Relaxed crystal structures

GaS (R-3m), relaxed in r2SCAN+rVV10:
{"group": "R-3m", "cell": {"a": 3.588, "c": 23.257}, "sites": [["Ga", "6c", 0, 0, 0.0523], ["S", "6c", 0, 0, 0.2351]]}

InGaS2 (R3m), relaxed in r2SCAN+rVV10:
{"group": "R3m", "cell": {"a": 3.72, "c": 23.957}, "sites": [["Ga", "3a", 0, 0, 0.0544], ["In", "3a", 0, 0, 0.9452], ["S", "3a", 0, 0, 0.7631], ["S", "3a", 0, 0, 0.2258]]}

Ga4SeS3 (R3m), relaxed in r2SCAN+rVV10:
{"group": "R3m", "cell": {"a": 3.634, "c": 46.911}, "sites": [["Ga", "3a", 0, 0, 0.0259], ["Ga", "3a", 0, 0, 0.9742], ["Ga", "3a", 0, 0, 0.5286], ["Ga", "3a", 0, 0, 0.4767], ["Se", "3a", 0, 0, 0.385], ["S", "3a", 0, 0, 0.6185], ["S", "3a", 0, 0, 0.8842], ["S", "3a", 0, 0, 0.1211]]}

Ga4SeS3 (P3m1), relaxed in r2SCAN+rVV10:
{"group": "P3m1", "cell": {"a": 3.636, "c": 15.614}, "sites": [["Ga", "1a", 0, 0, 0.0776], ["Ga", "1a", 0, 0, 0.9221], ["Ga", "1a", 0, 0, 0.5865], ["Ga", "1a", 0, 0, 0.4307], ["Se", "1b", "1/3", "2/3", 0.1551], ["S", "1c", "2/3", "1/3", 0.8551], ["S", "1b", "1/3", "2/3", 0.6532], ["S", "1c", "2/3", "1/3", 0.3636]]}

InGa3SeS3 (R3m), relaxed in r2SCAN+rVV10:
{"group": "R3m", "cell": {"a": 3.7, "c": 47.6}, "sites": [["Ga", "3a", 0, 0, 0.0274], ["In", "3a", 0, 0, 0.9725], ["Ga", "3a", 0, 0, 0.5259], ["Ga", "3a", 0, 0, 0.4748], ["Se", "3a", 0, 0, 0.3856], ["S", "3a", 0, 0, 0.6125], ["S", "3a", 0, 0, 0.8804], ["S", "3a", 0, 0, 0.1201]]}

InGaS2 (I4/mcm), relaxed in r2SCAN+rVV10:
{"group": "I4/mcm", "cell": {"a": 7.76, "c": 6.063}, "sites": [["In", "4a", 0, 0, 0.25], ["Ga", "4b", 0, 0.5, 0.25], ["S", "8h", 0.1574, 0.6574, 0]]}

InGaS2 (I4/mcm), relaxed in r2SCAN+rVV10:
{"group": "I4/mcm", "cell": {"a": 7.46, "c": 6.535}, "sites": [["Ga", "4a", 0, 0, 0.25], ["In", "4b", 0, 0.5, 0.25], ["S", "8h", 0.178, 0.678, 0]]}
